Relaxed structures: amorphous Hf30Te70 oxide

A learned potential made each cell by melting and quenching, and DFT then relaxed it at 0 K.

A cell of the glass, with its volume free (Hf10O66Te23), relaxed in r2SCAN+rVV10:
99
Lattice="11.8459 0 0 0 11.8459 0 0 0 11.8459" pbc="T T T"
O 4.444 7.282 0.003
Te 7.325 1.207 0.137
O 5.754 0.124 0.196
Te 5.047 9.067 0.153
Hf 3.908 0.891 0.296
Te 4.706 4.553 0.334
Hf 8.4 5.245 0.525
O 11.057 8.014 0.596
O 1.911 8.065 0.644
O 8.45 7.279 0.749
O 9.185 3.277 0.833
Te 0.634 6.72 0.904
O 2.213 0.141 1.122
O 10.449 5.416 1.267
Te 10.971 3.538 1.411
Hf 2.022 9.899 1.372
O 8.174 0.265 1.463
O 11.694 1.177 1.61
O 6.593 2.391 1.748
O 1.933 4.724 1.85
O 4.11 9.44 1.828
O 9.259 9.797 1.757
Te 9.694 8.021 1.97
Hf 10.047 11.702 2.055
O 4.814 4.418 2.219
O 3.911 1.587 2.282
O 0.187 10.42 2.35
O 7.687 5.231 2.436
O 5.757 7.529 2.604
O 0.455 7.037 2.749
O 9.797 1.653 3.142
Te 5.367 2.322 3.137
O 2.165 9.233 3.43
Te 2.76 4.771 3.497
O 3.199 6.65 3.543
O 6.109 0.523 3.616
Te 6.6 6.186 3.637
Hf 4.296 8.526 3.798
Te 8.504 2.496 4.175
O 8.075 7.207 4.243
Te 0.472 10.529 4.235
O 10.42 11.052 4.155
O 1.297 5.257 4.636
Hf 1.335 7.378 4.578
O 4.673 10.373 4.612
O 11.807 8.852 4.865
O 5.667 7.936 5.207
O 8.168 1.009 5.303
O 9.767 3.412 5.308
O 7.45 10.334 5.278
Te 5.985 11.516 5.32
O 2.999 8.166 5.607
O 6.702 3.388 5.774
Hf 9.433 11.258 6.042
Hf 7.556 8.047 6.054
O 9.358 9.127 6.117
O 10.698 1.026 6.173
O 0.492 6.871 6.473
O 6.998 6.089 6.762
Te 5.799 4.543 6.891
Te 0.262 5.06 6.935
Te 9.79 2.421 7.063
Te 3.956 8.757 7.183
O 2.134 4.661 7.338
O 10.991 10.511 7.256
O 9.03 7.205 7.46
Te 10.515 8.686 7.613
O 6.828 9.058 7.714
O 4.301 6.958 7.84
O 8.654 0.028 7.889
O 9.671 4.502 7.914
O 11.43 2.781 8.024
O 2.449 9.039 8.231
O 6.798 4.265 8.467
O 4.299 11.111 8.491
Hf 8.228 5.701 8.566
O 0.17 5.254 8.888
O 4.216 4.205 8.966
O 9.313 9.317 9.112
Te 2.415 4.416 9.25
Te 7.409 9.081 9.476
Te 2.78 10.939 9.459
Te 9.605 0.113 9.577
Hf 10.61 3.817 9.716
O 9.584 2.038 9.82
Te 4.645 6.699 9.777
O 7.412 7.222 9.75
O 4.923 8.612 9.804
O 2.712 6.238 9.925
O 3.025 0.82 10.351
O 9.135 5.071 10.384
O 7.983 11.706 10.51
O 3.579 10.247 11.397
O 11.656 3.54 11.472
O 0.797 10.432 11.605
O 4.474 2.763 11.707
O 6.516 4.748 11.749
Te 0.455 0.444 11.77
O 10.398 11.789 11.806

A cell of the glass, with its volume free (Hf10O66Te23), relaxed in r2SCAN+rVV10:
99
Lattice="11.4928 0 0 0 11.4928 0 0 0 11.4928" pbc="T T T"
O 11.286 10.932 0.315
O 2.878 7.186 0.554
O 4.901 0.573 0.767
Hf 3.712 5.334 0.809
O 9.653 8.806 0.92
O 10.836 2.206 0.983
Te 6.374 10.879 1.008
O 3.278 3.106 1.124
O 7.498 0.984 1.493
Te 5.19 2.809 1.895
Te 10.298 10.4 1.85
Te 10.512 4.269 2
O 8.688 3.617 2.073
Te 1.665 7.433 2.17
O 2.122 5.586 2.259
O 4.954 4.647 2.351
Te 7.458 7.958 2.607
O 10.015 5.99 2.723
Te 8.453 1.758 3.017
O 0.013 9.631 3.015
O 5.723 8.337 3.067
O 3.119 8.062 3.154
O 8.358 9.534 3.161
O 4.131 2.139 3.306
O 6.794 2.572 3.593
O 10.89 3.472 3.642
O 4.389 10.89 3.855
O 0.606 7.298 4.081
O 8.014 7.06 4.164
O 7.389 0.298 4.251
Te 7.18 4.894 4.442
Hf 4.359 9.066 4.519
Hf 10.103 6.648 4.628
Te 3.489 0.979 4.674
O 5.658 6.01 4.928
O 8.818 2.301 5.136
Hf 0.483 9.216 5.219
Te 8.214 10.372 5.243
O 2.523 9.445 5.338
O 0.02 11.218 5.272
O 8.895 5.115 5.41
O 3.028 2.999 5.533
Te 1.748 5.991 5.513
O 10.148 8.398 5.513
O 6.653 9.381 5.467
O 11.395 5.326 5.648
Hf 10.371 3.448 5.685
O 4.985 1.169 5.761
Hf 6.856 1.808 5.833
O 6.62 3.879 5.942
O 3.803 7.294 6.122
O 0.334 2.261 6.234
O 1.264 7.507 6.532
O 4.555 9.649 6.661
O 7.689 0.056 6.776
Te 5.093 6.03 6.768
Te 0.428 0.411 7.01
O 6.48 7.289 7.03
O 2.296 0.695 7.079
O 2.265 5.063 7.15
Te 2.608 3.126 7.332
O 0.906 9.841 7.266
Hf 2.705 8.869 7.424
O 9.742 3.424 7.649
Te 6.049 9.088 7.712
O 6.699 2.07 7.879
O 4.399 3.53 7.852
O 11.257 5.846 8.557
O 4.624 8.186 8.693
O 5.623 11.106 8.687
Te 7.264 0.578 8.988
Te 9.242 4.659 8.951
O 6.13 5.445 9.087
O 2.197 7.564 9.14
O 3.053 10.169 9.253
Hf 5.687 3.37 9.391
O 7.842 3.565 9.735
O 0.126 1.47 9.793
O 11.194 8.453 9.777
Te 0.585 6.737 9.939
O 3.756 2.232 10.002
O 6.097 1.488 10.221
O 7.279 7.788 10.247
Hf 4.289 0.144 10.294
O 10.383 3.89 10.332
Te 1.168 10.621 10.36
Te 9.247 8.427 10.463
Hf 3.652 8.403 10.579
O 2.549 4.67 10.718
Te 10.136 1.98 10.758
Te 6.674 6.009 10.814
O 9.625 6.649 10.803
Te 2.241 2.797 11.02
O 7.43 10.785 10.954
O 2.38 0.428 11.101
O 5.309 4.239 11.216
O 4.881 9.851 11.205
O 5.02 6.797 11.321
O 1.938 9.292 11.419

A cell of the glass, with its volume free (Hf10O68Te24), relaxed in r2SCAN+rVV10:
102
Lattice="11.5658 0 0 0 11.5658 0 0 0 11.5658" pbc="T T T"
O 2.823 4.768 0.01
O 5 8.474 0.001
Te 8.395 4.051 0.073
O 9.486 2.53 0.186
Te 1.158 5.569 0.204
Te 3.764 10.073 0.157
O 9.077 7.688 0.271
Te 5.241 2.32 0.548
O 1.897 10.889 0.744
O 0.016 8.944 0.887
O 0.113 2.113 1.462
O 9.401 4.919 1.501
O 5.244 0.53 1.683
Te 10.521 0.671 1.782
O 6.445 3.122 1.764
O 6.901 8.254 2.024
Te 2.231 2.899 2.116
O 1.214 4.554 2.052
Te 10.357 8.054 2.105
O 3.704 9.706 2.064
Hf 1.636 9.459 2.278
O 9.177 9.495 2.316
O 2.021 7.314 2.356
O 0.253 11.213 2.738
Te 5.186 7.567 2.801
O 3.866 3.595 2.864
O 5.495 5.747 3.032
Te 9.35 3.853 3.257
Te 4.873 0.173 3.496
O 3.001 0.767 3.509
O 11.475 8.803 3.462
O 7.768 4.772 3.593
Hf 5.878 3.774 3.668
Te 2.342 6.054 3.752
O 7.472 11.284 3.807
O 1.416 2.758 3.903
Hf 7.959 9.279 4.015
O 7.984 2.456 4.243
O 8.86 7.422 4.227
O 5.399 1.784 4.273
O 6.032 8.351 4.346
O 1.983 9.806 4.254
O 10.141 0.778 4.386
O 3.685 7.28 4.5
O 10.221 5.02 4.55
Hf 11.371 10.548 4.678
O 1.213 6.821 5.017
Te 8.392 0.821 5.115
O 9.53 9.922 5.079
Te 2.354 1.748 5.227
O 5.612 4.333 5.564
Te 8.974 6.146 5.589
O 0.984 0.496 5.736
Hf 2.383 8.427 5.69
O 2.991 4.432 6.085
O 7.211 9.43 6.133
O 0.54 9.246 6.214
O 4.157 9.395 6.222
O 1.07 2.772 6.472
Te 5.704 8.371 6.519
O 9.688 2.369 6.715
O 10.191 6.842 6.761
Te 4.595 4.43 7.17
O 10.59 11.082 7.236
O 2.633 7.194 7.379
Hf 11.29 1.419 7.486
O 4.894 2.6 7.544
Te 1.405 4.419 7.528
Te 10.885 9.254 7.654
O 6.73 0.215 8.304
Te 9.267 3.636 8.253
O 7.442 3.284 8.432
O 5.878 9.141 8.359
O 2.875 3.971 8.565
O 0.269 3.175 8.654
Te 7.505 10.087 8.732
O 0.855 9.232 8.795
Hf 6.094 1.895 9.025
O 9.791 2.054 9.192
Te 2.805 7.699 9.213
O 0.356 0.58 9.302
Te 2.598 1.196 9.296
O 8.095 7.869 9.432
O 4.261 6.369 9.593
O 1.457 6.498 9.777
O 2.538 10.937 9.799
O 4.371 1.314 9.982
O 9.225 4.79 10.088
Te 9.811 7.578 10.107
O 10.273 9.438 10.08
O 7.118 10.096 10.57
Hf 11.355 2.241 10.686
O 5.331 4.001 10.72
Hf 0.681 10.322 10.678
O 1.864 1.98 10.826
O 6.661 1.783 11.008
O 0.154 4.205 11.054
O 6.634 6.343 11.126
Te 4.8 5.723 11.315
O 2.364 8.776 11.283
Hf 6.98 8.274 11.521
O 10.951 0.173 11.551

A cell of the glass, with its volume free (Hf10O66Te23), relaxed in r2SCAN+rVV10:
99
Lattice="11.5274 0 0 0 11.5274 0 0 0 11.5274" pbc="T T T"
Te 3.133 3.386 0.005
Hf 4.376 8.787 0.11
Te 1.63 11.014 0.108
O 7.998 2.329 0.356
O 10.582 9.742 0.388
O 10.874 5.226 0.617
O 6.882 5.985 0.791
Te 11.367 7.023 0.798
O 6.903 11.168 0.798
O 2.04 4.791 0.852
O 6.372 8.54 0.939
O 5.551 1.72 0.966
O 3.68 7.175 1.125
O 4.364 4.555 1.31
Te 6.263 4.332 1.387
O 9.348 0.472 1.479
O 4.539 10.174 1.57
Te 7.354 1.31 1.707
Hf 8.089 7.311 1.724
O 8.44 9.373 2.011
O 1.616 10.945 1.986
Te 2.887 5.908 2.216
O 1.173 6.839 2.2
O 10.14 7.305 2.182
Te 6.299 9.924 2.24
Te 10.01 10.44 2.279
O 2.179 2.208 2.481
Te 0.251 2.693 2.498
O 9.643 3.37 2.915
O 8.201 5.719 3.092
O 5.579 5.238 3.277
O 6.776 7.859 3.391
O 0.034 1.114 3.542
Hf 2.121 0.459 3.719
Te 9.827 4.996 3.797
O 0.483 3.957 3.923
O 8.782 10.944 3.906
O 4.258 1.194 3.992
O 3.349 10.357 4.2
Te 3.913 2.985 4.516
Te 6.264 6.428 4.538
O 4.519 7.095 4.8
Te 9.113 0.907 5.023
O 2.238 2.362 5.138
O 8.833 4.342 5.338
Te 4.793 10.782 5.317
O 1.294 11.363 5.523
O 2.28 5.557 5.603
O 7.327 0.868 5.719
Hf 1.162 3.978 6.025
O 4.662 3.199 6.222
O 1.475 8.258 6.197
Hf 3.187 7.214 6.299
O 9.921 11.388 6.342
O 10.818 2.567 6.401
O 4.393 9.286 6.454
O 3.907 0.4 6.56
O 11.106 5.141 6.746
Te 9.654 3.982 7.101
O 6.279 7.671 7.187
Te 2.11 10.958 7.159
Te 0.014 8.233 7.455
Te 6.744 1.112 7.7
O 2.116 3.573 7.668
Te 8.129 7.918 7.661
O 6.391 10.763 7.671
Hf 10.816 0.804 7.915
O 8.595 1.639 7.923
O 3.615 5.869 7.901
O 0.273 10.092 7.856
O 1.314 0.889 8.041
O 8.484 6.148 8.07
Hf 4.016 3.56 8.199
O 3.321 8.292 8.235
O 5.98 4.287 8.324
Hf 5.336 9.091 8.408
O 0.947 7.254 8.758
O 10.675 2.743 8.897
O 9.934 8.649 9.11
O 7.298 8.634 9.232
O 4.38 1.943 9.366
Te 2.993 6.821 9.44
O 10.013 0.277 9.646
O 6.967 0.971 9.75
O 8.4 3.92 9.661
Te 6.953 5.109 9.685
O 3.452 4.512 10.04
O 4.803 7.541 10.006
Hf 8.908 1.94 10.104
O 4.977 10.222 10.162
Te 11.391 3.918 10.379
Te 9.07 9.396 10.613
Hf 5.124 0.701 10.753
O 1.378 2.824 10.815
O 6.027 3.973 10.999
O 2.421 9.321 11.323
O 3.185 0.476 11.406
O 10.358 2.778 11.378
O 8.928 7.646 11.376

A cell of the glass, with its volume free (Hf10O68Te24), relaxed in r2SCAN+rVV10:
102
Lattice="11.5475 0 0 0 11.5475 0 0 0 11.5475" pbc="T T T"
Hf 3.523 3.439 0.015
O 3.868 7.853 0.031
Te 8.474 5.084 0.455
O 9.48 1.197 0.925
O 10.855 3.479 0.851
O 6.233 0.11 1.029
O 7.135 6.218 1.037
O 0.187 8.529 1.055
O 2.488 10.037 1.202
O 9.888 6.8 1.269
O 0.702 1.081 1.395
O 3.56 1.696 1.399
Hf 8.249 10.889 1.426
O 1.94 3.591 1.517
O 4.665 4.333 1.506
O 7.749 3.117 1.553
Hf 0.649 10.546 1.689
Te 5.423 1.533 1.962
Hf 3.558 8.558 1.95
Te 0.268 4.49 2.127
O 8.008 8.972 2.067
O 10.116 10.4 2.068
O 4.77 6.798 2.445
O 5.466 9.317 2.386
Hf 6.751 7.427 2.669
Te 8.944 2.304 2.782
Te 3.666 5.188 2.843
O 2.153 7.395 2.812
Hf 10.025 8.418 2.775
O 9.599 4.622 2.921
O 7.9 0.706 2.979
Hf 2.186 2.076 3.038
O 4.507 0.339 3.311
O 1.454 0.095 3.42
O 0.485 3.235 3.508
O 0.423 9.387 3.459
O 8.61 7.075 3.594
O 3.563 3.38 3.748
O 11.246 6.949 3.832
O 6.805 5.501 3.88
O 3.436 9.429 3.927
Te 5.111 10.224 4.12
O 7.981 3.211 4.399
Te 8.621 5.294 4.424
Te 1.205 7.914 4.379
O 6.09 8.058 4.547
O 9.647 9.326 4.554
O 4.125 5.816 4.853
Te 0.851 0.207 5.243
O 1.947 1.725 5.236
Te 6.038 3.152 5.28
O 6.558 1.368 5.718
Te 5.393 6.91 5.882
O 7.478 10.076 5.895
Te 8.526 0.203 6.158
Te 8.953 8.781 6.192
O 1.887 10.54 6.185
O 1.434 5.991 6.265
Te 2.666 4.617 6.368
O 4.225 8.256 6.386
O 6.773 4.297 6.591
O 11.006 8.051 6.594
O 9.854 1.839 6.766
O 4.566 11.143 6.813
O 4.807 2.788 6.989
O 9.747 10.381 6.969
O 4.046 5.444 7.446
Hf 3.306 9.729 7.451
Hf 5.701 0.973 7.628
O 7.639 0.37 7.802
O 1.953 8.255 7.877
O 1.773 3.96 8.025
Te 0.391 7.311 8.02
Te 10.438 2.883 8.178
O 6.971 6.111 8.315
Hf 5.588 4.432 8.427
O 0.404 1.751 8.508
O 8.438 8.531 8.66
Te 2.397 2.269 8.763
O 6.494 2.602 8.901
O 4.668 9.097 9.054
O 2.788 10.858 9.197
O 5.326 0.3 9.54
O 3.958 3.439 9.489
O 11.362 8.537 9.451
O 9.403 2.284 9.607
Te 7.373 7.357 9.657
Te 9.79 10.21 9.928
O 5.087 5.771 10.039
Te 3.452 6.653 10.202
O 8.853 6.264 10.339
Te 4.276 10.479 10.299
Te 7.156 2.248 10.646
O 1.973 2.364 10.591
O 7.294 4.169 10.658
O 8.311 10.867 10.934
O 9.538 8.741 11.154
O 11.196 11.016 11.171
O 2.664 5.337 11.284
Te 10.929 7.416 11.324
Te 11.107 1.571 11.507
O 5.429 2.415 11.512
